Relaxed structures: amorphous As49Se28S23

A learned potential made each cell by melting and quenching, and DFT then relaxed it at 0 K.

A cell of the glass, with its volume free (As48S23Se28), relaxed in r2SCAN+rVV10:
99
Lattice="14.0891 0 0 0 14.0891 0 0 0 14.0891" pbc="T T T"
Se 13.58 0.522 0.339
Se 5.028 11.513 0.332
Se 4.712 0.582 0.444
Se 2.509 6.742 0.78
As 10.058 5.953 1.211
As 12.379 2.345 1.386
S 12.306 5.838 1.361
As 6.796 0.843 1.666
S 9.218 3.903 1.702
Se 7.967 9.976 1.693
As 4.009 8.192 1.943
As 1.107 0.697 2.129
As 1.67 5.26 2.535
As 5.908 11.016 2.486
S 11.424 10.799 2.576
As 10.948 14.016 2.738
Se 2.519 9.911 2.845
S 14.066 2.504 2.945
As 0.492 8.623 2.881
S 6.179 2.597 2.959
As 3.918 2.373 3.185
As 10.927 8.702 3.28
Se 6.348 13.195 3.373
S 0.271 13.153 3.482
As 10.238 3.385 3.644
S 7.962 6.957 3.689
Se 9.223 1.211 3.818
Se 3.532 4.616 3.939
As 8.515 9.119 3.916
As 10.269 12.047 4.114
Se 1.12 6.803 4.305
As 12.698 0.23 4.566
As 13.705 10.242 4.663
As 6.153 6.552 5.084
As 4.094 1.245 5.412
As 8.715 4.32 5.391
Se 5.204 8.769 5.383
Se 11.808 9.002 5.505
S 11.802 12.572 5.695
Se 1.815 1.624 6.045
S 10.273 5.83 6.038
As 2.571 11.668 6.176
S 12.875 3.5 6.507
As 0.842 13.531 6.547
Se 5.245 3.005 6.568
Se 1.037 9.839 6.586
As 9.688 2.588 6.942
S 6.927 6.559 7.216
S 13.475 6.788 7.179
S 8.063 9.91 7.194
As 6.753 1.256 7.31
As 0.486 4.8 7.296
As 6.171 8.672 7.595
As 11.154 4.503 7.658
As 5.62 12.271 8.036
Se 9.329 12.799 8.223
Se 3.45 11.283 8.382
S 8.078 2.583 8.559
Se 5.241 0.364 8.953
Se 0.801 13.478 8.961
S 11.554 1.301 9.206
As 13.845 1.528 9.186
As 8.516 10.777 9.256
As 13.258 7.114 9.429
Se 3.309 4.281 9.517
As 13.812 4.679 9.714
As 1.581 7.56 9.812
S 6.398 11.292 9.919
S 8.95 5.272 10.006
As 10.905 13.384 10.015
As 8.838 7.339 10.208
As 5.551 4.387 10.453
S 0.567 10.576 10.6
Se 6.03 7.967 10.944
As 1.744 5.386 11.012
As 9.11 0.358 11.366
As 2.216 1.211 11.52
S 14.058 1.487 11.456
Se 5.761 2.508 11.922
As 1.353 8.908 11.877
As 4.871 6.163 12.072
As 0.151 12.19 12.169
Se 11.63 4.264 12.253
S 8.349 12.507 12.298
Se 9.859 7.622 12.376
Se 11.319 10.861 12.434
S 13.489 7.97 12.601
Se 2.374 13.105 12.595
As 9.555 5.309 12.939
Se 10.65 0.592 13.218
S 2.291 2.687 13.289
As 6.702 8.544 13.31
As 4.356 9.303 13.815
As 10.028 12.396 13.837
As 4.439 2.889 13.902
Se 6.442 6.201 13.939
As 12.722 9.575 14.011
As 13.179 4.294 14.072
S 0.421 10.973 14.077

A cell of the glass, with its volume free (As50S23Se28), relaxed in r2SCAN+rVV10:
101
Lattice="14.1065 0 0 0 14.1065 0 0 0 14.1065" pbc="T T T"
Se 8.122 2.231 0.031
Se 13.838 10.686 0.029
As 12.542 8.658 0.064
S 13.985 3.811 0.544
As 12.705 5.65 0.619
S 5.558 7.355 0.594
As 5.529 11.028 0.616
As 6.492 3.884 0.755
As 7.724 9.955 0.931
As 12.173 1.369 0.966
S 11.235 13.373 1.141
As 4.142 9.01 1.179
Se 0.281 0.431 1.3
Se 8.931 6.854 1.499
S 5.662 0.254 2.175
S 3.025 4.514 2.328
As 6.963 7.982 2.282
As 13.043 12.864 2.443
As 2.078 6.536 2.473
Se 10.644 10.27 2.773
As 8.525 11.432 2.788
As 9.147 4.96 3.001
As 7.549 1.174 3.136
As 5.988 3.145 3.15
S 13.717 8.567 3.137
As 13.81 6.463 3.25
Se 2.61 13.388 3.241
As 4.939 12.885 3.747
Se 7.05 5.071 4.144
S 12.634 0.169 4.223
Se 0.276 3.163 4.236
As 2.707 3.39 4.249
Se 10.609 6.101 4.545
As 3.271 6.956 4.608
S 7.685 10.374 4.648
Se 2.998 10.127 4.667
As 10.614 13.424 4.742
As 11.356 11.064 4.905
As 1.507 11.993 4.854
Se 7.392 0.189 5.321
As 11.505 4.087 5.493
As 5.005 0.36 5.626
As 1.562 8.481 5.644
As 13.85 4.928 5.786
S 2.948 5.051 5.776
As 9.353 10.286 6.158
S 8.772 3.024 6.638
S 1.822 0.653 6.932
As 10.716 13.972 7.145
As 2.301 12.569 7.173
Se 4.741 12.637 7.184
S 8.361 7.189 7.343
S 0.195 3.506 7.547
As 10.227 4.473 7.625
Se 13.119 9.701 7.601
Se 9.201 12.161 7.683
As 13.015 13.096 7.776
As 6.494 8.367 7.896
Se 2.433 8.515 7.904
As 7.817 1.756 8.236
Se 5.116 6.484 8.407
Se 13.133 6.589 8.391
Se 5.718 2.959 8.477
As 1.418 1.276 9.06
Se 11.257 2.9 9.116
As 6.842 4.957 9.148
As 9.546 8.098 9.068
As 0.373 8.445 9.147
As 12.122 11.254 9.21
S 13.434 0.42 9.464
As 0.094 4.692 9.48
S 2.296 5.269 9.578
Se 7.563 9.151 9.954
Se 2.819 13.768 10.201
As 9.201 2.319 10.298
S 9.681 6.184 10.34
Se 10.053 0.031 10.412
S 13.768 11.16 10.757
Se 6.508 0.548 10.976
As 8.114 12.86 11.154
As 4.476 3.778 11.592
Se 6.509 5.015 11.572
As 2.643 5.541 11.815
Se 3.938 7.585 11.761
As 11.703 8.682 11.854
As 3.381 10.988 12.002
As 1.289 13.776 12.066
As 9.809 7.065 12.429
Se 10.506 10.693 12.414
As 13.752 3.045 12.492
S 5.564 10.862 12.45
As 12.565 12.005 12.543
S 1.649 1.905 12.56
S 12.161 1.479 12.791
Se 10.992 5.02 13.085
As 2.642 8.925 13.275
As 6.591 0.492 13.434
S 8.334 13.103 13.413
S 2.765 12.657 13.456
S 14.041 7.039 13.564
Se 4.558 2.862 13.851

A cell of the glass, with its volume free (As48S23Se28), relaxed in r2SCAN+rVV10:
99
Lattice="14.0185 0 0 0 14.0185 0 0 0 14.0185" pbc="T T T"
As 7.456 2.498 0.151
Se 9.596 12.153 0.223
As 7.452 5.041 0.416
As 13.111 3.927 0.564
S 1.341 4.23 0.611
Se 12.189 9.617 0.903
As 4.653 7.284 1.253
S 3.049 11.236 1.309
As 4.221 13.22 1.296
As 11.66 11.915 1.386
As 0.898 6.274 1.537
Se 2.523 0.865 1.616
Se 13.002 1.75 1.585
As 7.927 11.562 1.94
Se 4.174 5.118 2.133
As 1.08 11.728 2.32
Se 12.784 5.471 2.407
As 0.069 9.376 2.368
S 9.394 1.158 2.523
As 10.054 3.368 2.529
Se 8.547 9.253 2.517
Se 7.997 4.678 2.73
As 3.088 8.338 2.834
As 6.135 1.373 3.435
As 2.399 6.021 3.541
Se 5.125 13.142 3.558
S 8.766 12.37 3.792
As 2.59 0.935 4.055
As 5.004 9.326 4.094
Se 12.776 13.508 4.206
S 0.955 2.516 4.264
As 6.221 7.164 4.298
Se 4.292 2.61 4.435
S 1.863 11.618 4.434
As 12.823 9.744 4.465
As 9.447 10.007 4.623
As 9.513 0.988 4.758
Se 9.932 7.463 4.839
Se 10.411 3.332 4.872
S 7.313 1.36 5.345
As 13.356 1.506 5.484
As 13.894 11.792 5.495
S 4.784 6.069 5.664
As 12.804 6.477 5.761
As 0.395 8.351 5.818
Se 7.434 10.101 6.004
S 3.943 9.408 6.074
As 7.31 7.776 6.452
As 10.836 7.379 7.06
S 0.473 0.484 7.166
S 13.604 4.873 7.186
As 4.897 7.727 7.228
S 9.223 12.57 7.219
Se 2.753 3.707 7.418
S 11.471 9.53 7.505
Se 5.088 0.114 7.6
As 5.78 3.274 7.867
As 13.559 8.922 8.127
As 11.259 12.697 8.209
Se 11.092 1.075 8.309
As 1.44 5.555 8.277
As 5.67 11.943 8.324
S 0.331 11.014 8.579
As 13.387 1.76 8.723
S 7.735 2.623 8.927
S 5.972 5.295 8.876
As 3.115 0.416 8.961
As 7.968 12.484 9.101
S 2.682 8.938 9.332
As 3.767 2.815 9.388
S 8.088 10.243 9.519
Se 9.343 5.612 9.983
As 7.388 4.272 10.424
As 1.711 10.717 10.36
S 13.942 0.406 10.461
Se 1.088 4.509 10.459
As 4.629 8.533 10.472
As 12.844 5.342 10.609
Se 10.94 12.261 10.636
As 5.054 11.978 10.837
S 3.854 13.88 11.064
Se 11.772 3.283 11.253
Se 10.726 8.484 11.277
As 6.478 1.092 11.441
As 9.382 10.523 11.362
Se 4.287 6.327 11.451
As 0.848 7.581 11.659
As 8.83 7.107 11.805
Se 0.143 9.797 12.014
As 13.606 1.958 12.128
Se 8.678 1.988 12.152
Se 6.836 12.807 12.231
S 13.146 6.503 12.608
Se 3.941 9.583 12.564
S 5.441 2.186 13.152
As 3.077 7.407 13.23
As 11.914 0.803 13.631
Se 9.619 5.833 13.724
S 12.935 12.812 13.71

A cell of the glass, with its volume free (As50S23Se28), relaxed in r2SCAN+rVV10:
101
Lattice="14.0122 0 0 0 14.0122 0 0 0 14.0122" pbc="T T T"
S 4.283 4.132 0.049
As 13.94 7.252 0.248
S 9.059 1.456 0.32
Se 12.374 1.427 0.871
S 10.52 8.469 1.038
Se 0.908 11.243 1.045
As 9.539 4.305 1.115
Se 7.732 10.274 1.079
As 3.268 0.386 1.244
S 13.658 5.207 1.164
S 7.415 5.061 1.271
As 3.417 5.882 1.348
S 5.286 7.236 1.319
As 5.382 1.757 1.412
S 1.661 1.936 1.53
As 10.798 12.057 1.688
Se 4.295 10.689 2.02
Se 6.636 13.814 2.149
As 12.743 10.666 2.317
As 9 8.912 2.623
S 10.13 5.663 2.847
As 13.288 6.027 3.239
As 1.812 11.415 3.187
S 5.1 2.967 3.278
As 5.657 8.353 3.31
As 5.204 12.292 3.473
Se 3.2 13.755 3.576
As 11.672 4.206 3.693
Se 10.201 10.838 3.654
As 3.351 7.5 3.882
Se 8.768 2.351 4.038
Se 13.544 12.077 4.084
Se 1.234 5.1 4.258
As 6.539 1.816 4.674
S 6.751 6.736 4.661
Se 1.613 8.885 4.823
Se 0.448 1.321 5.091
As 12.044 1.104 5.348
As 7.038 10.3 5.444
S 9.863 8.077 5.76
Se 11.581 4.77 6.016
As 3.769 6.4 6.056
As 1.256 6.76 6.054
As 4.607 10.216 6.078
As 8.549 4.151 6.166
As 7.611 8.011 6.33
Se 6.227 3.418 6.486
Se 10.033 12.249 6.74
S 3.479 1.745 6.881
As 12.28 13.14 6.877
As 3.745 13.543 7.119
As 9.256 2.049 7.237
As 11.678 2.646 7.243
Se 6.119 13.479 7.22
As 1.217 1.766 7.299
S 1.048 4.02 7.424
Se 4.414 8.248 7.471
As 6.307 11.087 7.675
As 10.805 7.757 7.838
As 12.219 9.907 7.923
S 1.485 10.808 7.854
S 8.636 5.563 8.169
As 0.398 9.022 8.709
As 0.803 12.624 9.018
Se 11.773 0.031 9.135
As 9.855 12.557 9.139
As 4.074 4.328 9.204
Se 9.264 8.975 9.241
Se 8.687 2.297 9.558
As 0.495 4.395 9.588
Se 3.209 13.208 9.579
Se 5.84 5.738 9.944
As 11.017 10.461 10.002
Se 11.318 4.92 10.12
As 8.907 4.598 10.154
As 0.643 2.075 10.543
Se 2.409 5.511 10.459
S 4.637 2.569 10.607
Se 3.193 9.626 10.578
As 6.346 9.362 10.976
S 0.194 11.787 11
As 6.152 12.649 10.98
As 2.939 1.231 11.07
As 0.848 9.616 11.11
S 7.737 11.079 11.446
S 7.147 0.421 11.914
S 13.03 6.815 12.204
Se 7.582 7.682 12.171
As 5.543 6.457 12.278
S 10.537 13.4 12.319
S 0.783 3.102 12.549
As 11.863 4.855 12.477
As 4.432 9.823 12.661
Se 4.773 12.165 12.906
As 10.881 1.546 12.963
S 9.865 5.576 13.253
As 6.436 4.372 13.35
As 8.482 13.439 13.45
Se 2.3 7.259 13.697
As 0.479 1.185 13.773
As 9.898 10.379 14.008

A cell of the glass, with its volume free (As48S23Se28), relaxed in r2SCAN+rVV10:
99
Lattice="14.0459 0 0 0 14.0459 0 0 0 14.0459" pbc="T T T"
As 12.84 0.168 0.119
Se 3.47 3.334 0.23
As 4.351 13.214 0.337
As 7.969 6.71 0.433
Se 7.748 9.088 0.715
S 6.236 11.944 0.653
As 8.986 1.664 0.83
As 0.543 11.062 0.979
As 1.369 2.551 1.13
S 0.34 4.577 1.211
As 5.387 8.726 1.249
S 0.591 13.281 1.242
Se 11.363 7.337 1.352
S 9.716 3.535 1.882
As 5.956 6.398 1.889
S 2.217 8.28 2.132
As 11.667 9.595 2.198
Se 10.083 13.957 2.177
S 4.551 0.311 2.277
As 2.296 10.509 2.678
As 12.578 2.295 3.198
As 0.15 5.544 3.249
As 2.787 13.485 3.362
Se 7.099 2.133 3.536
Se 9.978 9.081 3.874
Se 6.492 7.552 3.969
As 13.282 8.858 3.993
As 9.251 3.1 4.052
As 10.669 1.034 4.171
As 2.063 1.646 4.277
Se 12.339 4.391 4.361
Se 3.816 5.489 4.406
Se 7.785 12.645 4.363
Se 0.772 10.619 4.544
Se 13.871 0.967 4.728
As 8.019 5.887 4.839
As 1.653 4.65 5.069
As 3.15 7.698 5.137
As 6.728 0.526 5.334
Se 11.723 11.961 5.435
S 3.632 12.932 5.398
As 6.413 11.079 5.617
As 11.563 9.573 5.667
Se 1.241 6.716 6.305
As 2.764 0.729 6.482
As 9.245 7.258 6.537
Se 4.478 2.395 6.599
S 8.354 1.376 6.739
Se 6.886 4.836 6.682
Se 4.911 8.125 6.814
S 8.097 10.174 6.92
S 10.577 5.487 7.162
S 5.737 12.296 7.453
As 11.063 12.572 7.702
Se 0.716 12.329 7.911
As 13.114 14.025 8.007
As 7.51 6.598 8.234
S 10.843 2.295 8.582
Se 0.22 3.04 8.577
As 3.939 9.493 8.556
As 7.31 1.11 8.723
S 0.555 9.077 8.694
As 7.263 11.207 8.763
S 11.628 10.787 8.903
As 4.302 2.495 9.019
S 3.42 4.569 9.064
As 9.43 5.272 9.112
S 6.462 3.129 9.451
As 13.823 10.975 9.626
S 5.883 9.704 9.75
Se 0.269 6.061 9.833
S 3.476 7.736 9.908
As 9.5 1.043 9.966
As 12.523 2.432 10.142
As 10.771 7.077 10.234
S 12.932 0.194 10.258
As 1.567 4.121 10.324
As 1.344 8.104 10.593
Se 9.052 8.695 10.813
Se 5.807 13.25 11.349
Se 8.861 2.61 11.676
As 10.556 12.156 11.794
As 3.683 2.119 12.201
Se 10.859 5.677 12.183
Se 12.567 9.073 12.209
S 2.053 0.555 12.371
Se 6.467 6.346 12.595
As 10.298 9.745 12.627
As 7.122 11.634 12.644
As 0.345 1.88 12.935
As 4.936 8.192 12.89
S 12.484 12.288 13.028
As 5.639 0.85 13.094
S 10.459 2.095 13.148
Se 3.032 6.72 13.203
As 12.6 6.93 13.336
Se 2.187 10.479 13.289
S 8.96 12.803 13.323
As 1.424 8.282 14.013

A cell of the glass, with its volume free (As50S23Se28), relaxed in r2SCAN+rVV10:
101
Lattice="14.1313 0 0 0 14.1313 0 0 0 14.1313" pbc="T T T"
As 2.18 10.676 0.157
Se 7.05 13.042 0.202
Se 4.885 2.339 0.272
As 4.633 8.466 0.444
S 6.573 9.551 0.671
S 11.675 9.181 1.018
S 10.153 5.461 1.057
S 8.59 2.288 1.18
As 12.342 2.705 1.184
As 8.046 6.341 1.28
As 5.658 11.548 1.348
As 1.793 7.614 1.562
As 4.384 0.485 1.743
Se 0.126 5.941 1.695
Se 4.897 6.4 1.74
As 9.574 9.834 1.653
As 0.704 9.809 1.971
Se 10.495 11.907 2.389
Se 12.011 0.72 2.505
S 2.391 1.296 2.611
As 9.61 3.763 2.579
As 1.212 13.504 2.578
As 8.544 13.388 2.742
Se 7.573 4.876 3.187
As 12.58 6.564 3.343
S 4.171 9.368 3.409
As 3.403 7.241 3.486
As 6.978 11.631 3.512
Se 5.897 1.147 3.59
Se 9.306 8.517 3.749
S 2.736 12.432 3.903
As 2.136 10.243 4.009
As 13.807 0.642 4.14
Se 12.734 4.368 4.359
As 12.484 9.757 4.732
As 5.63 13.19 4.868
Se 13.883 7.794 5.008
Se 8.904 2.218 5.121
As 9.324 13.944 5.19
As 9.181 10.316 5.325
As 12.51 12.947 5.254
S 14.031 11.276 5.468
As 3.504 2.546 5.829
As 11.18 5.078 6.03
S 5.541 3.461 6.092
Se 2.065 4.371 6.512
Se 7.374 13.415 6.491
Se 7.883 6.944 6.648
Se 11.132 9.739 6.729
S 5.844 9.854 6.696
As 10.434 2.847 6.876
As 1.534 0.087 7.066
As 7.956 9.288 7.26
S 13.935 1.487 7.557
S 12.805 5.528 7.606
As 12.363 14.023 7.578
S 3.39 1.219 7.682
Se 2.628 9.341 7.782
As 5.899 4.637 7.982
As 1.548 7.213 8.086
As 3.313 5.417 8.222
As 8.669 3.929 8.282
As 9.168 6.389 8.627
As 4.894 9.091 8.628
Se 13.41 12.294 8.972
As 1.489 13.061 9.303
As 7.804 0.908 9.466
As 12.436 4.409 9.523
S 9.329 13.405 9.534
S 5.465 3.295 9.743
As 5.248 11.342 9.752
As 3.203 3.622 10.043
As 12.581 7.904 9.966
S 7.523 6.505 10.224
Se 9.118 2.86 10.35
S 0.368 4.764 10.428
As 0.805 6.971 10.48
Se 7.292 10.49 10.644
Se 0.951 0.853 10.673
S 11.499 6.065 10.762
As 3.401 8.957 11.294
As 8.445 12.471 11.5
Se 6.803 0.081 11.57
S 3.943 11.121 11.621
S 12.153 9.252 11.711
As 3.037 0.951 11.875
As 8.731 5.788 12.048
Se 3.36 4.702 12.199
Se 5.074 7.625 12.368
As 12.333 0.034 12.467
Se 1.478 8.942 12.725
As 0.97 12.233 12.794
Se 9.1 8.044 12.96
Se 13.492 2.032 13.324
As 11.469 7.781 13.376
As 2.64 2.789 13.522
Se 6.946 5.149 13.539
S 10.382 0.162 13.606
S 2.519 13.711 13.62
As 10.288 2.408 13.837
S 13.172 12.604 13.89
